Relaxed surfaces of CdCl4Li2 (R-3m)

Miller indices refer to the conventional cell with roughly a = 3.8 Å, c = 36.3 Å. A slab's termination, or an adsorbate's site, needn't be the most stable one. Unless it was free, the lattice is the bulk crystal's, which may come from another functional.

A (0001) slab (1 Cd, 4 Cl and 2 Li atoms), relaxed in r2SCAN+rVV10:
7
Lattice="3.9101 0 0 -1.955 3.3862 0 0 0 23.1144" pbc="T T F"
Cl 0 0 7.185
Li 1.955 1.129 7.256
Cl 1.955 1.129 10.166
Cd 0 2.257 11.557
Cl 0 0 12.948
Li 0 0 15.858
Cl 1.955 1.129 15.929

A (0 1 -1 11) slab (5 Cd, 20 Cl and 10 Li atoms), relaxed in r2SCAN+rVV10:
35
Lattice="3.9101 0 0 1.955 17.3602 0 0 0 25.4886" pbc="T T F"
Cl 1.955 2.469 7.275
Cl 3.91 11.23 7.89
Li 3.91 1.67 8.115
Cl 3.91 14.625 8.084
Li 1.955 4.478 8.381
Cd 1.955 13.019 8.428
Cl 3.91 5.587 8.869
Cl 3.911 0.099 9.795
Li 3.911 16.256 9.998
Cl 1.955 8.654 10.189
Cd 3.91 10.414 10.369
Li 3.91 4.41 10.821
Cl 1.955 12.168 10.828
Cl 1.955 3.266 11.003
Cl 3.911 15.125 11.981
Li 1.955 1.26 12.265
Cl 3.91 6.307 12.506
Cd 1.955 8.08 12.744
Cl 3.91 9.853 12.983
Li 1.956 14.9 13.224
Cl 3.91 1.035 13.508
Cl 1.955 12.894 14.485
Cl 1.955 3.992 14.661
Li 3.91 11.749 14.668
Cd 3.91 5.746 15.119
Cl 1.955 7.506 15.299
Li 1.955 17.263 15.491
Cl 3.91 16.06 15.693
Cl 3.91 10.572 16.62
Cd 1.955 3.141 17.06
Li 1.955 11.682 17.107
Cl 3.91 1.534 17.404
Li 3.91 14.49 17.374
Cl 3.91 4.929 17.599
Cl 1.955 13.69 18.214

A (01-18) slab (5 Cd, 20 Cl and 10 Li atoms), relaxed in r2SCAN+rVV10 with the first 14 atoms held:
35
Lattice="3.9101 0 0 0 15.1246 0 0 0 27.243" pbc="T T F"
Li 0 0.934 11.069
Li 1.955 11.12 11.615
Cl 1.955 0.165 11.904
Cl 0 6.803 12.623
Cd 1.955 5.016 12.7
Cl 0 3.229 12.777
Cl 1.955 9.867 13.496
Li 1.955 14.036 13.785
Li 0 9.099 14.331
Cl 0 13.268 14.62
Cl 1.955 4.782 15.339
Cd 0 2.994 15.416
Cl 1.955 1.207 15.493
Cl 0 7.846 16.213
Cl 0 10.702 6.961
Cl 0 7.321 7.398
Cd 1.955 9.208 7.585
Cl 1.955 13.819 7.88
Li 1.955 0.888 8.428
Li 0 12.836 8.573
Cl 0 1.926 9.027
Cd 0 6.892 9.967
Cl 1.955 5.128 10.065
Cl 1.955 8.709 10.095
Cl 0 11.796 10.63
Li 0 12.353 16.734
Li 1.955 6.887 16.842
Cl 1.955 11.497 17.504
Cl 0 2.819 18.04
Cd 1.955 0.966 18.071
Cl 0 14.559 18.577
Cl 1.955 5.977 18.933
Li 1.955 10.037 19.236
Li 0 7.032 19.481
Cl 0 9.212 20.087

A (01-15) slab (4 Cd, 16 Cl and 8 Li atoms), relaxed in r2SCAN+rVV10:
28
Lattice="3.9101 0 0 1.955 13.3815 0 0 0 25.1283" pbc="T T F"
Cl 1.955 0.212 6.728
Cl 1.955 10.311 7.084
Li 1.955 2.302 7.624
Li 1.955 12.799 7.594
Cd 3.91 9.037 8.128
Cl 3.91 3.084 8.513
Cl 1.955 7.217 8.467
Cl 1.955 12.783 9.96
Li 3.91 1.847 10.455
Cl 3.91 9.387 10.664
Cd 1.955 7.585 11.059
Li 3.91 12.873 11.22
Cl 3.91 5.855 11.489
Cl 1.955 1.894 11.74
Cl 3.91 12.016 13.388
Cl 1.955 8.055 13.639
Li 1.955 1.037 13.908
Cd 3.91 6.325 14.069
Cl 1.955 4.523 14.464
Li 1.955 12.062 14.673
Cl 3.91 1.127 15.168
Cl 1.955 10.826 16.615
Cl 3.91 6.692 16.661
Cd 1.955 4.873 17
Li 3.91 1.111 17.535
Li 3.91 11.608 17.504
Cl 3.91 3.599 18.044
Cl 1.955 0.316 18.4

A (0001) slab (2 Cd, 8 Cl and 4 Li atoms), relaxed in r2SCAN+rVV10 with the first 8 atoms held:
14
Lattice="3.9101 0 0 -1.955 3.3862 0 0 0 35.2476" pbc="T T F"
Cd 0 2.257 11.557
Cl 0 0 12.945
Li 0 0 15.806
Cl 1.955 1.129 15.924
Cl 0 2.257 19.323
Li 0 0 19.441
Cl 0 0 22.303
Cd 1.955 1.129 23.69
Cl 0 0 7.185
Li 1.955 1.129 7.256
Cl 1.955 1.129 10.166
Cl 0 2.257 25.081
Li 0 2.257 27.991
Cl 0 0 28.063
